Relaxed point defects in Zn2In2O5 (R3m)

Each is one defect in a periodic cell, named by the atoms that it adds and removes. Nearby atoms may have rearranged, and its site needn't be the most stable one. Unless it was free, the lattice is the bulk crystal's, which may come from another functional.

Ga in place of one Zn atom (GaIn18O45Zn17, charge +1), relaxed in HSE06:
81
Lattice="-10.2988 0 0 -5.1494 8.919 0 -1.7165 -0.991 -11.3694" pbc="T T T"
Zn -6.87 1.979 -11.296
Zn -12.019 4.953 -11.296
O -12.015 0.995 -10.821
O -8.636 0.96 -10.787
O -5.102 0.955 -10.792
O -13.792 3.929 -10.792
O -10.239 3.93 -10.798
O -6.872 4.022 -10.791
O -15.444 6.934 -10.82
O -8.589 6.931 -10.823
O -12.013 7.004 -10.798
O -6.865 1.978 -8.886
O -12.014 4.952 -8.911
In -12.014 0.987 -8.692
In -15.448 6.935 -8.691
In -8.579 6.934 -8.697
In -8.584 0.987 -8.63
In -5.148 0.984 -8.635
In -13.728 3.962 -8.63
In -10.297 3.963 -8.639
In -6.868 3.962 -8.634
In -12.012 6.933 -8.638
O -6.864 7.926 -8.59
O -10.313 1.975 -8.425
O -3.419 1.973 -8.437
O -8.584 4.969 -8.429
O -5.147 4.966 -8.436
O -13.741 7.914 -8.429
O -10.284 7.914 -8.436
O -8.538 1.017 -6.461
O -5.188 1.013 -6.464
O -6.866 3.918 -6.463
O -13.689 3.988 -6.461
O -10.336 3.989 -6.463
O -12.011 6.893 -6.464
O -12.017 0.845 -6.422
O -15.574 7.009 -6.422
O -8.456 7.011 -6.423
Zn -10.278 1.99 -5.966
Zn -3.457 1.986 -5.96
Zn -8.577 4.938 -5.955
Zn -5.158 4.933 -5.96
Zn -13.714 7.944 -5.965
Zn -10.311 7.942 -5.954
Zn -6.86 1.985 -5.886
Zn -12.01 4.957 -5.875
Ga -6.867 7.927 -5.929
O -6.86 7.929 -4.063
O -10.296 1.982 -3.999
O -3.433 1.988 -3.991
O -5.141 4.947 -3.991
O -8.582 4.962 -3.988
O -13.726 7.925 -3.999
O -10.29 7.92 -3.987
O -6.849 1.989 -3.941
O -12.004 4.958 -3.932
In -8.578 0.988 -2.999
In -5.138 0.993 -2.971
In -1.709 1.009 -3.001
In -10.289 3.968 -2.966
In -6.854 3.966 -2.972
In -3.432 3.959 -2.965
In -12.002 6.935 -2.965
In -8.6 6.922 -2.974
In -5.124 6.926 -3.001
O -10.31 -0.014 -1.99
O -6.861 -0.007 -1.973
O -3.4 -0.013 -1.992
O -12.006 2.961 -1.968
O -8.58 2.97 -1.974
O -13.731 5.949 -1.968
O -6.854 5.971 -1.993
O -5.137 2.973 -1.909
O -10.287 5.945 -1.904
Zn -6.866 0.01 -0.029
Zn -3.438 0.007 -0.042
Zn -0.006 -0.004 -0.042
Zn -8.574 2.967 -0.03
Zn -1.732 2.969 -0.025
Zn -6.861 5.937 -0.043
Zn -3.444 5.934 -0.025

Ga in place of one Zn atom (GaIn18O45Zn17, atomic moments summing to 0.6 μB), loosely relaxed in HSE06:
81
Lattice="-10.2988 0 0 -5.1494 8.919 0 -1.7165 -0.991 -11.3694" pbc="T T T"
Zn -6.86 1.981 -11.283
Zn -12.009 4.955 -11.29
O -12.006 0.981 -10.829
O -8.636 0.954 -10.791
O -5.086 0.951 -10.794
O -13.794 3.922 -10.798
O -10.223 3.927 -10.8
O -6.866 4.03 -10.794
O -15.448 6.939 -10.831
O -8.57 6.937 -10.835
O -12.005 7.011 -10.802
O -12.014 4.95 -8.952
O -6.861 1.978 -8.932
In -12.009 0.986 -8.706
In -15.448 6.934 -8.71
In -8.574 6.936 -8.713
In -8.58 0.987 -8.626
In -5.146 0.985 -8.626
In -13.729 3.961 -8.632
In -10.296 3.963 -8.631
In -6.869 3.961 -8.626
In -12.012 6.93 -8.633
O -6.861 7.926 -8.494
O -10.311 1.973 -8.403
O -3.413 1.971 -8.416
O -8.583 4.973 -8.409
O -5.148 4.968 -8.42
O -13.743 7.912 -8.41
O -10.28 7.912 -8.419
O -8.529 1.016 -6.451
O -13.689 3.986 -6.45
O -10.336 3.989 -6.451
O -12.008 6.887 -6.453
O -12.015 0.853 -6.391
O -5.188 1.01 -6.449
O -6.866 3.914 -6.449
O -15.565 6.999 -6.39
O -8.462 7.005 -6.394
Zn -10.279 1.985 -5.969
Zn -3.451 1.983 -5.96
Zn -8.577 4.944 -5.956
Zn -5.156 4.936 -5.96
Zn -13.716 7.939 -5.968
Zn -10.304 7.935 -5.954
Zn -6.858 1.983 -5.877
Zn -12.012 4.954 -5.87
Ga -6.864 7.925 -5.937
O -6.859 7.928 -4.06
O -10.29 1.983 -4
O -3.443 1.99 -3.985
O -5.142 4.933 -3.985
O -8.586 4.958 -3.982
O -13.722 7.926 -3.999
O -10.294 7.914 -3.98
O -6.843 1.989 -3.929
O -12 4.958 -3.926
In -8.582 0.984 -3.001
In -5.137 0.986 -2.961
In -1.708 1.006 -3.015
In -10.289 3.965 -2.961
In -6.858 3.967 -2.962
In -3.43 3.958 -2.954
In -12.004 6.932 -2.959
In -8.599 6.92 -2.976
In -5.126 6.926 -3.015
O -10.309 -0.016 -2.003
O -6.865 -0.011 -1.97
O -3.399 -0.015 -1.993
O -12.004 2.953 -1.969
O -8.581 2.964 -1.97
O -13.736 5.95 -1.968
O -6.852 5.97 -1.993
O -5.135 2.972 -1.897
O -10.285 5.943 -1.896
Zn -10.296 -0.002 -0.063
Zn -6.854 0.014 -0.028
Zn -3.429 0.014 -0.042
Zn -8.56 2.97 -0.027
Zn -1.729 2.966 -0.027
Zn -6.85 5.937 -0.042
Zn -3.442 5.93 -0.027

Cu in place of one Zn atom (CuIn18O45Zn17, charge -1), loosely relaxed in r2SCAN:
81
Lattice="-10.2988 0 0 -5.1494 8.919 0 -1.7165 -0.991 -11.3694" pbc="T T T"
Zn -6.854 1.99 -11.289
Zn -12.005 4.96 -11.276
Cu -6.86 7.91 -11.346
O -8.635 0.959 -10.805
O -5.082 0.958 -10.79
O -13.81 3.92 -10.804
O -10.21 3.921 -10.795
O -6.858 4.039 -10.793
O -12.012 7.032 -10.794
O -12.007 1.313 -10.728
O -15.185 6.795 -10.736
O -8.84 6.79 -10.741
O -6.868 7.925 -9.138
O -6.865 1.983 -8.959
O -12.016 4.952 -8.979
In -12.018 0.979 -8.653
In -13.736 3.96 -8.657
In -8.578 6.941 -8.654
In -8.58 0.991 -8.637
In -5.155 0.986 -8.622
In -10.301 3.956 -8.646
In -6.871 3.963 -8.626
In -15.458 6.939 -8.65
In -12.023 6.935 -8.645
O -10.293 1.973 -8.335
O -3.443 1.978 -8.336
O -5.155 4.948 -8.338
O -8.584 4.951 -8.337
O -13.735 7.936 -8.337
O -10.306 7.928 -8.336
O -12.018 0.915 -6.462
O -15.52 6.979 -6.459
O -8.513 6.982 -6.463
O -8.524 1.028 -6.432
O -5.211 1.023 -6.425
O -6.872 3.904 -6.427
O -13.672 4.002 -6.45
O -10.36 3.995 -6.444
O -12.023 6.873 -6.444
Zn -10.297 1.982 -5.98
Zn -3.434 1.987 -5.984
Zn -8.59 4.961 -5.983
Zn -5.147 4.958 -5.984
Zn -13.735 7.935 -5.979
Zn -10.301 7.927 -5.982
Zn -6.872 1.989 -5.86
Zn -12.017 4.959 -5.873
Zn -6.868 7.935 -5.853
O -10.305 1.969 -4.002
O -3.439 1.985 -4.007
O -5.149 4.947 -4.007
O -8.598 4.968 -4.004
O -13.742 7.928 -4.002
O -10.295 7.906 -4.004
O -6.855 1.987 -3.921
O -12.001 4.962 -3.927
O -6.862 7.931 -3.917
In -8.595 0.981 -2.957
In -5.138 0.991 -2.978
In -10.291 3.962 -2.966
In -6.858 3.969 -2.977
In -3.446 3.952 -2.975
In -12.009 6.939 -2.966
In -8.597 6.926 -2.954
In -5.141 6.939 -2.95
In -1.709 0.993 -2.947
O -6.856 -0.013 -1.967
O -3.447 0.006 -1.959
O -12.02 2.962 -1.962
O -8.584 2.979 -1.967
O -13.739 5.939 -1.963
O -6.862 5.923 -1.96
O -10.282 0.004 -1.91
O -5.133 2.976 -1.888
O -10.286 5.946 -1.876
Zn -6.853 0.003 -0.02
Zn -3.435 0.003 -0.01
Zn -12.008 2.979 -0.014
Zn -8.573 2.983 -0.02
Zn -6.861 5.946 -0.012
Zn -13.721 5.952 -0.016

Cu in place of one Zn atom (CuIn18O45Zn17, charge +1, atomic moments summing to 1.9 μB), relaxed in r2SCAN:
81
Lattice="-10.2988 0 0 -5.1494 8.919 0 -1.7165 -0.991 -11.3694" pbc="T T T"
Zn -8.553 -0.963 -11.319
Zn -10.26 1.999 -11.324
Zn -3.433 1.998 -11.31
Zn -5.154 4.963 -11.305
Cu -1.728 -0.968 -11.224
O -11.97 0.952 -10.897
O -15.488 7.007 -10.894
O -5.197 0.947 -10.817
O -8.533 1.02 -10.819
O -6.923 3.92 -10.813
O -13.677 4.01 -10.832
O -10.317 3.997 -10.787
O -11.987 6.905 -10.789
O -8.652 6.864 -10.814
O -6.898 7.928 -9.064
O -3.405 1.974 -8.951
O -10.32 1.953 -8.871
O -5.155 4.995 -8.944
O -13.769 7.915 -8.886
In -5.141 0.987 -8.663
In -13.742 3.968 -8.65
In -6.861 3.956 -8.662
In -12.022 0.965 -8.564
In -8.58 0.987 -8.63
In -10.313 3.939 -8.622
In -12.041 6.937 -8.624
In -8.602 6.913 -8.645
In -15.491 6.96 -8.57
O -6.86 1.973 -8.362
O -8.59 4.931 -8.387
O -12.019 4.953 -8.361
O -10.311 7.92 -8.392
O -12.015 0.978 -6.458
O -8.647 0.956 -6.464
O -5.08 1.022 -6.469
O -13.797 3.936 -6.495
O -6.804 4.005 -6.467
O -15.472 6.963 -6.464
O -8.505 6.981 -6.465
O -10.303 3.888 -6.424
O -12.088 6.983 -6.427
Zn -6.835 1.999 -5.981
Zn -12.02 4.96 -5.974
Zn -8.565 4.95 -5.981
Zn -10.294 7.947 -5.981
Zn -3.451 2.005 -5.884
Zn -5.148 4.953 -5.893
Zn -10.28 1.968 -5.841
Zn -6.874 7.941 -5.834
Zn -13.741 7.957 -5.84
O -6.873 1.975 -4.019
O -3.396 1.992 -3.957
O -12.021 4.957 -4.002
O -8.576 4.959 -4.015
O -5.122 4.988 -3.963
O -10.293 7.934 -4.013
O -10.295 1.942 -3.894
O -13.768 7.956 -3.892
O -6.808 7.966 -3.908
In -5.145 0.994 -3
In -10.285 3.972 -2.972
In -6.858 3.962 -3.01
In -3.418 3.976 -2.952
In -12.002 6.944 -2.968
In -8.577 6.938 -3.001
In -8.55 1.011 -2.889
In -1.719 1.009 -2.881
In -5.139 6.929 -2.88
O -3.442 -0.009 -1.951
O -5.143 2.972 -1.986
O -6.874 5.929 -1.958
O -10.282 5.953 -1.979
O -6.826 0.006 -1.92
O -12.007 2.997 -1.894
O -8.55 3.001 -1.927
O -13.711 5.941 -1.892
O -10.303 0.004 -1.759
Zn -5.157 2.957 -0.054
Zn -6.906 5.901 -0.026
Zn -10.28 5.957 -0.041
Zn -8.602 8.881 -0.016

Cu in place of one Zn atom (CuIn18O45Zn17, charge +3), loosely relaxed in r2SCAN:
81
Lattice="-10.2988 0 0 -5.1494 8.919 0 -1.7165 -0.991 -11.3694" pbc="T T T"
Zn -10.272 2.053 -11.361
O -6.729 6.433 -11.363
Zn -8.484 -0.866 -11.347
Zn -5.471 -0.831 -11.323
Cu -12.059 -0.702 -11.29
Zn -3.468 2.016 -11.315
Zn -8.439 4.678 -11.299
O -12.021 1.085 -10.919
O -5.222 1.049 -10.816
O -8.547 1.068 -10.824
O -10.31 4.026 -10.831
O -15.698 6.409 -10.779
O -12.088 6.878 -10.819
O -6.748 3.737 -10.744
O -13.655 3.989 -10.731
O -7.033 7.962 -9.251
O -8.503 5.161 -9.131
O -10.191 7.805 -9.13
O -13.912 7.867 -9.135
O -10.324 2.047 -8.883
O -3.459 1.969 -8.869
In -5.167 0.92 -8.651
In -10.232 4.066 -8.675
In -12.077 6.999 -8.656
In -12.019 1.018 -8.603
In -8.641 0.951 -8.644
In -6.894 3.93 -8.621
In -13.723 3.971 -8.575
In -15.619 6.934 -8.566
O -6.896 1.919 -8.264
O -5.171 4.949 -8.272
O -11.994 5.007 -8.288
In -8.568 6.983 -8.226
O -8.736 0.929 -6.498
O -5.066 0.9 -6.512
O -12.027 0.956 -6.491
O -10.193 3.954 -6.518
O -7.002 4.018 -6.463
O -15.561 7.076 -6.465
O -12.087 7.152 -6.528
O -13.746 3.884 -6.401
O -8.587 6.986 -6.214
Zn -6.946 1.972 -6.038
Zn -12.017 4.946 -6.035
Zn -5.214 4.937 -5.977
Zn -3.457 1.947 -5.908
Zn -10.319 2.007 -5.895
Zn -8.609 4.914 -5.772
Zn -13.827 7.97 -5.823
Zn -10.424 8.002 -5.782
Zn -6.834 8.024 -5.683
O -6.897 1.974 -4.074
O -11.999 5.012 -4.081
O -3.444 1.949 -3.969
O -5.203 5.027 -4.021
O -10.345 2.016 -3.95
O -8.586 5.031 -3.872
O -13.823 7.982 -3.872
O -10.323 7.963 -3.877
O -6.84 8.001 -3.774
In -3.449 3.993 -3.13
In -5.199 1.023 -2.983
In -8.583 1.078 -2.952
In -6.87 3.991 -3.008
In -1.767 1.09 -2.856
In -10.333 4.003 -2.937
In -12.046 6.951 -2.936
In -8.59 6.969 -2.833
In -5.157 6.954 -2.803
O -5.171 2.994 -2.038
O -13.721 5.881 -1.991
O -6.928 0.033 -1.886
O -8.559 3.023 -1.948
O -12.081 3.08 -1.919
O -10.348 5.962 -1.933
O -3.446 0.019 -1.824
O -6.84 5.978 -1.818
O -10.334 0.258 -1.75
Zn -5.168 2.908 -0.118
Zn -3.349 5.521 -0.118
Zn -10.289 5.942 -0.012

Cu in place of one Zn atom (CuIn18O45Zn17, charge -3), loosely relaxed in r2SCAN:
81
Lattice="-10.2988 0 0 -5.1494 8.919 0 -1.7165 -0.991 -11.3694" pbc="T T T"
Zn -6.851 1.991 -11.296
Zn -12 4.965 -11.261
O -8.635 0.958 -10.815
O -5.079 0.956 -10.799
O -13.819 3.911 -10.815
O -10.201 3.908 -10.801
O -6.856 4.041 -10.799
O -12.011 7.048 -10.807
O -12.003 1.436 -10.703
O -15.058 6.725 -10.7
O -8.978 6.706 -10.698
O -6.867 7.925 -9.328
O -6.865 1.982 -8.978
O -12.017 4.955 -8.994
In -12.019 0.955 -8.659
In -13.743 3.958 -8.669
In -10.294 3.958 -8.655
In -12.021 6.947 -8.661
In -15.476 6.953 -8.652
In -8.558 6.953 -8.656
In -8.584 0.991 -8.634
In -5.152 0.986 -8.618
In -6.873 3.964 -8.619
O -10.301 1.974 -8.303
O -3.435 1.978 -8.305
O -8.584 4.958 -8.3
O -5.157 4.956 -8.306
O -13.739 7.935 -8.302
O -10.3 7.927 -8.298
O -12.018 0.904 -6.449
O -8.52 1.03 -6.417
O -5.21 1.024 -6.406
O -6.87 3.898 -6.406
O -13.671 4 -6.44
O -10.36 3.996 -6.431
O -12.019 6.871 -6.432
O -15.523 6.979 -6.445
O -8.505 6.984 -6.447
Zn -10.302 1.981 -5.984
Zn -3.429 1.986 -5.988
Zn -8.591 4.963 -5.983
Zn -5.145 4.958 -5.988
Zn -13.734 7.93 -5.985
Zn -10.299 7.922 -5.984
Zn -6.868 1.985 -5.858
Zn -12.018 4.958 -5.891
Zn -6.865 7.931 -5.845
O -10.307 1.972 -3.999
O -3.439 1.987 -4.002
O -5.148 4.948 -4.001
O -8.604 4.973 -3.995
O -13.744 7.927 -4
O -10.295 7.902 -3.996
O -6.858 1.988 -3.916
O -12 4.966 -3.934
O -6.863 7.93 -3.908
In -8.605 0.977 -2.964
In -5.14 0.99 -2.985
In -1.708 0.994 -2.953
In -10.296 3.963 -2.968
In -6.862 3.972 -2.984
In -3.445 3.954 -2.984
In -12.013 6.94 -2.968
In -5.142 6.94 -2.953
In -8.597 6.926 -2.949
O -6.861 -0.01 -1.978
O -3.451 0.013 -1.966
O -12.026 2.961 -1.969
O -8.586 2.977 -1.979
O -13.744 5.937 -1.969
O -6.861 5.918 -1.963
O -10.288 0 -1.908
O -5.135 2.978 -1.899
O -10.29 5.947 -1.87
Cu -10.267 0.009 0
Zn -6.843 0.01 -0.031
Zn -3.438 0.01 -0.017
Zn -12.016 2.98 -0.019
Zn -8.563 2.988 -0.031
Zn -13.725 5.944 -0.018
Zn -6.862 5.931 -0.013

Cu in place of one Zn atom (CuIn18O45Zn17, atomic moments summing to 1 μB), loosely relaxed in r2SCAN:
81
Lattice="-10.2988 0 0 -5.1494 8.919 0 -1.7165 -0.991 -11.3694" pbc="T T T"
Zn -6.852 1.987 -11.297
Zn -12.001 4.964 -11.292
Cu -6.846 7.935 -11.229
O -8.654 0.95 -10.811
O -5.058 0.949 -10.795
O -12.002 1.16 -10.792
O -13.806 3.923 -10.804
O -10.208 3.921 -10.791
O -6.857 4.06 -10.798
O -15.301 6.864 -10.792
O -8.719 6.856 -10.798
O -12.008 7.037 -10.793
O -6.866 7.929 -9.159
O -6.863 1.983 -9.014
O -12.014 4.956 -9.012
In -8.579 6.941 -8.652
In -12.018 0.986 -8.646
In -8.575 0.997 -8.645
In -5.159 0.989 -8.631
In -13.727 3.966 -8.645
In -10.308 3.963 -8.631
In -6.872 3.956 -8.633
In -15.455 6.939 -8.645
In -12.023 6.932 -8.632
O -10.299 1.976 -8.38
O -3.437 1.98 -8.378
O -8.587 4.957 -8.37
O -5.154 4.953 -8.38
O -13.739 7.934 -8.386
O -10.301 7.923 -8.372
O -12.02 0.916 -6.468
O -8.525 1.031 -6.455
O -13.675 4.004 -6.457
O -15.523 6.981 -6.468
O -8.507 6.987 -6.469
O -5.211 1.026 -6.447
O -6.872 3.904 -6.448
O -10.363 3.993 -6.444
O -12.031 6.882 -6.445
Zn -10.298 1.978 -5.974
Zn -3.437 1.988 -5.976
Zn -8.587 4.961 -5.975
Zn -5.151 4.958 -5.976
Zn -13.747 7.942 -5.973
Zn -10.3 7.931 -5.977
Zn -6.87 1.991 -5.86
Zn -12.021 4.966 -5.863
Zn -6.865 7.94 -5.84
O -10.302 1.945 -3.987
O -3.441 1.989 -4.001
O -5.149 4.948 -4.001
O -8.598 4.969 -4.001
O -13.768 7.947 -3.988
O -10.297 7.91 -4.002
O -6.856 1.99 -3.923
O -12.003 4.965 -3.925
O -6.835 7.949 -3.899
In -5.138 0.996 -2.982
In -10.291 3.967 -2.974
In -6.854 3.97 -2.982
In -3.45 3.953 -2.977
In -12.009 6.943 -2.973
In -8.598 6.928 -2.965
In -8.597 0.982 -2.946
In -1.711 1.001 -2.94
In -5.138 6.936 -2.941
O -6.856 -0.014 -1.97
O -3.447 0.005 -1.964
O -12.015 2.968 -1.964
O -8.587 2.984 -1.97
O -13.735 5.944 -1.965
O -6.866 5.926 -1.966
O -5.132 2.978 -1.89
O -10.283 5.951 -1.885
O -10.28 0.006 -1.785
Zn -6.847 0.006 -0.028
Zn -3.433 0.006 -0.022
Zn -12.005 2.982 -0.023
Zn -8.566 2.989 -0.029
Zn -13.72 5.95 -0.024
Zn -6.862 5.942 -0.025

Cu in place of one Zn atom (CuIn18O45Zn17, charge +2, atomic moments summing to 2.8 μB), loosely relaxed in r2SCAN:
81
Lattice="-10.2988 0 0 -5.1494 8.919 0 -1.7165 -0.991 -11.3694" pbc="T T T"
Zn -6.881 1.922 -11.295
Zn -3.458 1.95 -11.298
Zn -10.283 1.964 -11.3
Zn -11.998 4.969 -11.327
O -8.568 6.941 -11.111
O -12.004 0.895 -10.792
O -8.603 0.921 -10.799
O -5.149 0.871 -10.807
O -13.795 3.997 -10.846
O -10.202 3.998 -10.819
O -6.907 4.068 -10.801
O -15.484 6.959 -10.767
O -11.987 7.026 -10.78
In -8.586 6.938 -9.097
O -6.856 1.985 -8.904
O -11.999 4.958 -8.908
O -10.317 1.984 -8.789
O -3.447 1.974 -8.842
In -13.746 3.983 -8.674
In -5.157 0.93 -8.627
In -12.031 0.951 -8.622
In -8.582 0.974 -8.624
In -10.255 3.993 -8.639
In -6.911 3.986 -8.649
In -11.984 6.95 -8.62
In -15.526 6.964 -8.648
O -5.175 4.98 -8.343
O -13.764 7.885 -8.328
O -8.581 5.115 -8.242
O -10.168 7.838 -8.229
O -7.022 7.861 -8.177
O -8.578 1.043 -6.463
O -5.153 1.044 -6.467
O -13.685 3.944 -6.495
O -10.332 3.934 -6.474
O -6.893 3.89 -6.457
O -12.016 1.01 -6.425
O -12.018 6.866 -6.442
O -15.542 6.967 -6.349
Zn -8.587 4.906 -5.983
Zn -5.168 4.893 -5.994
Zn -13.713 7.941 -5.978
Zn -10.338 7.935 -5.971
Cu -6.898 7.941 -6.004
Zn -10.281 2.007 -5.901
Zn -6.867 1.976 -5.899
Zn -3.458 2.029 -5.904
Zn -12.016 4.921 -5.871
O -8.501 6.92 -5.898
O -6.79 8.015 -4.121
O -10.279 2.016 -3.967
O -6.85 1.978 -3.957
O -3.437 2.012 -3.97
O -8.609 4.878 -4.029
O -5.127 4.909 -4.033
O -13.694 7.94 -4.034
O -10.356 7.95 -4.024
O -12.002 4.934 -3.936
In -8.595 6.927 -3.189
In -5.109 6.926 -3.11
In -8.565 0.998 -2.993
In -5.148 0.996 -2.984
In -1.695 1.034 -3.008
In -6.842 3.948 -2.986
In -12.004 6.926 -2.968
In -10.3 3.966 -2.891
In -3.43 3.963 -2.937
O -10.28 -0.022 -2.053
O -3.404 -0.043 -2.094
O -6.866 5.981 -2.127
O -13.754 5.971 -1.976
O -6.865 -0.02 -1.947
O -12.01 2.952 -1.892
O -8.565 2.99 -1.903
O -5.142 2.981 -1.889
O -10.253 5.973 -1.935
Zn -3.5 0.015 -0.183
Zn -6.865 5.883 -0.201
Zn -10.226 0.035 -0.146
Zn -6.859 0.004 -0.011
Zn -3.464 5.944 -0.044

One interstitial Ag atom (AgIn14O35Zn14), relaxed in r2SCAN with the lattice free:
64
Lattice="8.5605 2.9653 -0.0005 1.7118 8.8964 0.0004 13.6951 15.8167 11.6343" pbc="T T T"
Zn 8.561 8.867 0.047
Zn 1.731 3.112 0.175
Zn 5.281 8.763 0.176
Zn 10.112 11.76 0.177
O 5.138 4.912 0.275
O 3.469 1.987 0.6
O 8.505 4.93 0.6
O 3.439 7.82 0.6
O 1.774 5.078 0.678
O 6.963 7.743 0.679
O 8.387 10.813 0.679
In 5.138 4.913 2.295
O 5.176 8.857 2.538
O 10.246 11.803 2.537
O 11.975 14.834 2.537
In 11.995 10.826 2.798
In 5.149 10.86 2.799
In 10.255 13.809 2.798
In 6.865 7.804 2.87
In 10.329 7.928 2.869
O 8.562 8.866 2.881
In 8.49 10.866 2.87
O 6.731 5.789 3.18
O 12.142 8.819 3.18
O 6.813 11.992 3.181
O 6.826 7.932 5.041
O 8.621 10.836 5.041
O 11.967 10.921 4.973
O 10.351 13.786 4.974
O 13.64 13.752 4.973
O 11.951 16.725 5.04
Zn 15.393 14.714 5.44
Zn 8.643 14.824 5.441
Zn 13.634 17.819 5.44
O 15.41 16.774 5.494
Zn 8.562 8.866 5.609
Zn 13.671 11.832 5.62
Zn 10.288 11.854 5.62
Zn 11.999 14.773 5.62
O 15.398 14.675 7.496
O 13.599 17.833 7.497
O 17.234 17.813 7.497
O 10.282 11.857 7.566
O 12.005 14.776 7.566
In 15.41 16.774 7.605
O 15.384 20.721 7.566
O 18.835 20.727 7.57
In 13.672 13.804 8.641
In 11.972 16.752 8.601
In 18.851 16.751 8.641
In 13.709 19.763 8.642
In 17.111 19.762 8.601
In 18.86 22.702 8.6
O 18.801 18.732 9.592
O 20.579 21.695 9.592
O 17.124 21.753 9.592
O 13.698 21.715 9.713
O 17.352 15.638 9.801
O 13.456 15.657 9.803
O 15.422 19.021 9.802
Ag 15.409 16.772 10.209
Zn 18.794 18.66 11.504
Zn 20.644 21.732 11.504
Zn 17.059 21.797 11.504

One interstitial H atom (HIn18O45Zn18, charge +1), loosely relaxed in r2SCAN:
82
Lattice="-10.2988 0 0 -5.1494 8.919 0 -1.7165 -0.991 -11.3694" pbc="T T T"
Zn -13.745 2.012 -11.366
Zn -11.888 -0.914 -11.326
Zn -5.266 -0.911 -11.3
Zn -8.578 4.821 -11.299
Zn -12.048 4.955 -11.349
O -8.574 6.946 -11.259
O -8.575 0.994 -10.793
O -12.006 1.058 -10.807
O -5.163 1.062 -10.793
O -10.343 3.917 -10.816
O -6.814 3.918 -10.794
O -13.748 3.963 -10.774
O -15.388 6.914 -10.803
O -12.082 6.936 -10.81
O -8.583 5.108 -9.018
O -10.161 7.848 -9.015
O -6.999 7.852 -9.016
In -10.261 3.984 -8.658
In -11.975 6.962 -8.652
In -12.015 0.943 -8.65
In -5.147 0.94 -8.639
In -8.58 0.986 -8.647
In -13.741 3.961 -8.619
In -6.911 3.982 -8.641
O -12.006 4.962 -8.56
In -15.491 6.958 -8.648
O -10.309 1.986 -8.453
O -3.432 1.962 -8.472
O -5.172 4.963 -8.456
O -6.851 1.985 -8.427
O -13.734 7.908 -8.431
In -8.576 6.934 -8.17
O -12.02 0.907 -6.47
O -5.144 0.905 -6.467
O -10.246 4.013 -6.482
O -6.944 4.012 -6.467
O -15.531 6.978 -6.468
O -11.945 6.962 -6.48
O -8.588 0.992 -6.43
O -13.726 3.969 -6.424
O -8.587 6.934 -6.155
Zn -10.294 1.977 -5.981
Zn -6.878 1.979 -5.983
Zn -3.431 1.964 -5.975
Zn -12.003 4.965 -5.965
Zn -5.173 4.969 -5.977
Zn -13.74 7.939 -5.983
Zn -8.596 4.87 -5.778
Zn -10.378 7.963 -5.781
Zn -6.803 7.97 -5.766
O -10.319 1.994 -4.012
O -6.845 1.994 -4.02
O -3.426 1.968 -4.007
O -11.999 4.963 -4.001
O -5.159 4.966 -4.009
O -13.732 7.903 -4.015
O -8.586 4.957 -3.875
O -10.297 7.923 -3.877
O -6.863 7.93 -3.854
In -8.581 0.988 -3.035
In -5.145 1.005 -2.967
In -1.712 1.017 -2.951
In -6.849 3.956 -2.965
In -3.429 3.964 -3.04
In -12.028 6.929 -2.952
In -5.124 6.923 -2.953
In -10.309 3.953 -2.948
In -8.59 6.93 -2.892
O -6.885 0.019 -1.968
O -8.569 2.939 -1.965
O -5.135 2.976 -1.962
O -10.263 0.015 -1.926
O -3.437 0.026 -1.893
O -12.026 2.982 -1.94
O -13.726 5.925 -1.942
O -10.321 5.931 -1.912
O -6.841 5.923 -1.893
H -6.856 7.934 -0.864
Zn -6.875 0.002 -0.041
Zn -8.588 2.973 -0.038
Zn -5.136 2.982 -0.028
Zn -3.424 5.929 0.001

One interstitial H atom (HIn18O45Zn18, charge -1), relaxed in r2SCAN:
82
Lattice="-10.2988 0 0 -5.1494 8.919 0 -1.7165 -0.991 -11.3694" pbc="T T T"
Zn -6.906 1.958 -11.296
Zn -3.42 1.969 -11.308
Zn -5.157 4.974 -11.304
O -10.305 3.926 -10.865
O -12.054 6.949 -10.863
O -5.156 0.917 -10.833
O -11.962 0.96 -10.81
O -8.658 0.954 -10.816
O -13.677 3.995 -10.838
O -6.933 3.99 -10.833
O -15.457 6.996 -10.807
O -8.553 6.951 -10.849
H -10.299 5.944 -9.403
O -6.902 1.956 -8.943
O -3.415 1.967 -8.933
O -5.152 4.976 -8.937
In -10.299 4.089 -8.697
In -11.921 6.879 -8.695
In -8.688 6.877 -8.682
In -11.993 0.982 -8.633
In -8.623 0.972 -8.635
In -5.155 1.034 -8.622
In -13.774 3.937 -8.617
In -6.826 3.93 -8.621
In -15.458 6.958 -8.627
O -10.304 2.069 -8.498
O -13.675 7.886 -8.528
O -6.938 7.895 -8.522
O -12.111 4.905 -8.255
O -8.488 4.899 -8.233
O -10.31 8.03 -8.233
O -12.057 1.023 -6.463
O -8.554 1.011 -6.465
O -15.456 6.893 -6.461
O -5.146 1.121 -6.446
O -13.832 3.91 -6.44
O -6.75 3.904 -6.446
O -10.306 3.979 -6.405
O -12.032 6.943 -6.407
O -8.581 6.949 -6.402
Zn -10.311 2.041 -5.984
Zn -12.032 4.962 -5.993
Zn -8.57 4.957 -6.007
Zn -13.717 7.909 -5.981
Zn -10.311 7.944 -6.003
Zn -6.903 7.933 -5.979
Zn -6.859 1.988 -5.896
Zn -3.447 2.003 -5.863
Zn -5.14 4.939 -5.862
O -10.304 1.97 -4.01
O -6.858 1.983 -3.95
O -12.047 4.938 -3.993
O -8.553 4.937 -4.02
O -13.747 7.929 -4.005
O -6.838 7.947 -4.01
O -10.304 7.96 -4.017
O -3.427 1.997 -3.921
O -5.13 4.952 -3.921
In -8.577 6.938 -3.073
In -8.587 0.986 -3.006
In -5.146 0.987 -2.957
In -1.703 0.994 -2.973
In -10.299 3.963 -3.038
In -6.862 3.965 -2.961
In -12.016 6.933 -3.03
In -5.139 6.944 -2.971
In -3.419 3.969 -2.896
O -10.288 0.003 -1.957
O -6.873 -0.015 -1.973
O -3.421 -0.03 -1.981
O -8.592 2.969 -1.983
O -10.281 5.95 -2.013
O -6.879 5.964 -1.982
O -11.983 2.966 -1.91
O -5.157 2.962 -1.9
O -13.718 5.968 -1.907
Zn -10.302 5.947 -0.068
Zn -10.289 0.01 -0.008
Zn -6.901 0.003 -0.027
Zn -8.597 2.954 -0.042
Zn -6.883 5.95 -0.048
Zn -8.59 8.899 -0.047
